Relaxed structures: Zn(0001) on KBr(110) (rock salt structure)

The metal film is strained to fit the substrate, and the learned potential PET-MAD placed it. DFT then relaxed the substrate's upper half and the film's two nearest planes, with the rest of the film rigid.

The interface (8 Br, 8 K and 40 Zn atoms), relaxed in r2SCAN+rVV10:
56
Lattice="4.6221 0 0 0 13.0732 0 0 0 28.2992" pbc="T T F"
Br 0.005 3.266 5.5
K 4.619 6.532 5.529
Br 0.005 9.803 5.5
K 4.619 13.068 5.529
Br 2.311 0 7.754
K 2.311 3.268 7.754
Br 2.311 6.537 7.754
K 2.311 9.805 7.754
K 0.012 6.529 10.124
Br 0.005 9.793 10.128
K 0.012 13.062 10.132
Br 0.007 3.264 10.198
Br 2.334 6.572 12.43
K 2.32 9.8 12.381
Br 2.334 13.015 12.427
K 2.323 3.239 12.503
Zn 2.391 7.079 15.17
Zn 2.397 12.332 15.258
Zn 0.085 0.548 15.682
Zn 0.091 3.171 15.729
Zn 0.079 5.799 15.694
Zn 0.083 8.378 15.663
Zn 0.086 11.031 15.672
Zn 2.401 1.845 15.782
Zn 2.4 4.511 15.799
Zn 2.399 9.695 15.766
Zn 0.882 9.701 18.039
Zn 3.177 0.529 18.083
Zn 0.874 1.848 18.1
Zn 3.195 3.165 18.099
Zn 0.876 4.485 18.096
Zn 3.181 5.803 18.097
Zn 0.881 7.097 18.068
Zn 3.188 8.387 18.08
Zn 3.187 11.015 18.076
Zn 0.878 12.309 18.07
Zn 0.116 0.553 20.429
Zn 2.427 1.86 20.429
Zn 0.116 3.168 20.429
Zn 2.427 4.475 20.429
Zn 0.116 5.782 20.429
Zn 2.427 7.09 20.429
Zn 0.116 8.397 20.429
Zn 2.427 9.704 20.429
Zn 0.116 11.012 20.429
Zn 2.427 12.319 20.429
Zn 3.198 0.553 22.799
Zn 0.887 1.86 22.799
Zn 3.198 3.168 22.799
Zn 0.887 4.475 22.799
Zn 3.198 5.782 22.799
Zn 0.887 7.09 22.799
Zn 3.198 8.397 22.799
Zn 0.887 9.704 22.799
Zn 3.198 11.012 22.799
Zn 0.887 12.319 22.799

The substrate's slab alone (8 Br and 8 K atoms), relaxed in r2SCAN+rVV10:
16
Lattice="4.6221 0 0 0 13.0732 0 0 0 28.2992" pbc="T T F"
Br 0.005 3.266 5.5
K 4.619 6.532 5.529
Br 0.005 9.803 5.5
K 4.619 13.068 5.529
Br 2.311 0 7.754
K 2.311 3.268 7.754
Br 2.311 6.537 7.754
K 2.311 9.805 7.754
Br 4.621 3.263 10.136
K 0.002 6.53 10.142
Br 0.002 9.797 10.117
K 0.001 13.066 10.144
K 2.315 9.798 12.325
K 2.31 3.258 12.355
Br 2.312 6.541 12.397
Br 2.311 13.049 12.396

The strained film alone (40 Zn atoms), relaxed in r2SCAN+rVV10:
40
Lattice="4.6221 0 0 0 13.0732 0 0 0 28.2992" pbc="T T F"
Zn 2.427 7.088 15.6
Zn 2.427 12.321 15.628
Zn 0.117 0.553 15.685
Zn 2.427 1.861 15.703
Zn 0.116 3.167 15.69
Zn 2.427 4.474 15.709
Zn 0.116 5.782 15.689
Zn 0.116 8.395 15.687
Zn 2.425 9.704 15.712
Zn 0.116 11.014 15.686
Zn 3.19 0.547 18.093
Zn 0.88 1.858 18.102
Zn 3.194 3.168 18.1
Zn 0.881 4.477 18.099
Zn 3.19 5.789 18.093
Zn 0.886 7.091 18.094
Zn 3.192 8.392 18.092
Zn 0.883 9.703 18.095
Zn 3.193 11.014 18.093
Zn 0.884 12.317 18.096
Zn 0.116 0.553 20.429
Zn 2.427 1.86 20.429
Zn 0.116 3.168 20.429
Zn 2.427 4.475 20.429
Zn 0.116 5.782 20.429
Zn 2.427 7.09 20.429
Zn 0.116 8.397 20.429
Zn 2.427 9.704 20.429
Zn 0.116 11.012 20.429
Zn 2.427 12.319 20.429
Zn 3.198 0.553 22.799
Zn 0.887 1.86 22.799
Zn 3.198 3.168 22.799
Zn 0.887 4.475 22.799
Zn 3.198 5.782 22.799
Zn 0.887 7.09 22.799
Zn 3.198 8.397 22.799
Zn 0.887 9.704 22.799
Zn 3.198 11.012 22.799
Zn 0.887 12.319 22.799

The substrate's slab alone (8 Br and 8 K atoms), relaxed in r2SCAN+rVV10:
16
Lattice="4.6221 0 0 0 13.0732 0 0 0 28.2992" pbc="T T F"
Br 0.005 3.266 5.5
K 4.619 6.532 5.529
Br 0.005 9.803 5.5
K 4.619 13.068 5.529
Br 2.311 0 7.754
K 2.311 3.268 7.754
Br 2.311 6.537 7.754
K 2.311 9.805 7.754
K 0 0 10.065
Br 0 3.268 10.065
K 0 6.537 10.065
Br 0 9.805 10.065
K 2.309 3.263 12.29
Br 2.309 6.531 12.313
K 2.309 9.8 12.29
Br 2.309 13.068 12.313

The strained film alone (40 Zn atoms), relaxed in r2SCAN+rVV10:
40
Lattice="4.6221 0 0 0 13.0732 0 0 0 28.2992" pbc="T T F"
Zn 0.129 0.542 14.595
Zn 2.44 1.849 14.595
Zn 0.129 3.157 14.595
Zn 2.44 4.464 14.595
Zn 0.129 5.771 14.595
Zn 2.44 7.079 14.595
Zn 0.129 8.386 14.595
Zn 2.44 9.693 14.595
Zn 0.129 11.001 14.595
Zn 2.44 12.308 14.595
Zn 3.213 0.539 16.991
Zn 0.902 1.846 16.991
Zn 3.213 3.153 16.991
Zn 0.902 4.46 16.991
Zn 3.213 5.768 16.991
Zn 0.902 7.075 16.991
Zn 3.213 8.383 16.991
Zn 0.902 9.69 16.991
Zn 3.213 10.997 16.991
Zn 0.902 12.304 16.991
Zn 0.138 0.542 19.324
Zn 2.449 1.849 19.324
Zn 0.138 3.157 19.324
Zn 2.449 4.464 19.324
Zn 0.138 5.771 19.324
Zn 2.449 7.079 19.324
Zn 0.138 8.386 19.324
Zn 2.449 9.693 19.324
Zn 0.138 11.001 19.324
Zn 2.449 12.308 19.324
Zn 3.219 0.542 21.694
Zn 0.908 1.849 21.694
Zn 3.219 3.157 21.694
Zn 0.908 4.464 21.694
Zn 3.219 5.771 21.694
Zn 0.908 7.079 21.694
Zn 3.219 8.386 21.694
Zn 0.908 9.693 21.694
Zn 3.219 11.001 21.694
Zn 0.908 12.308 21.694
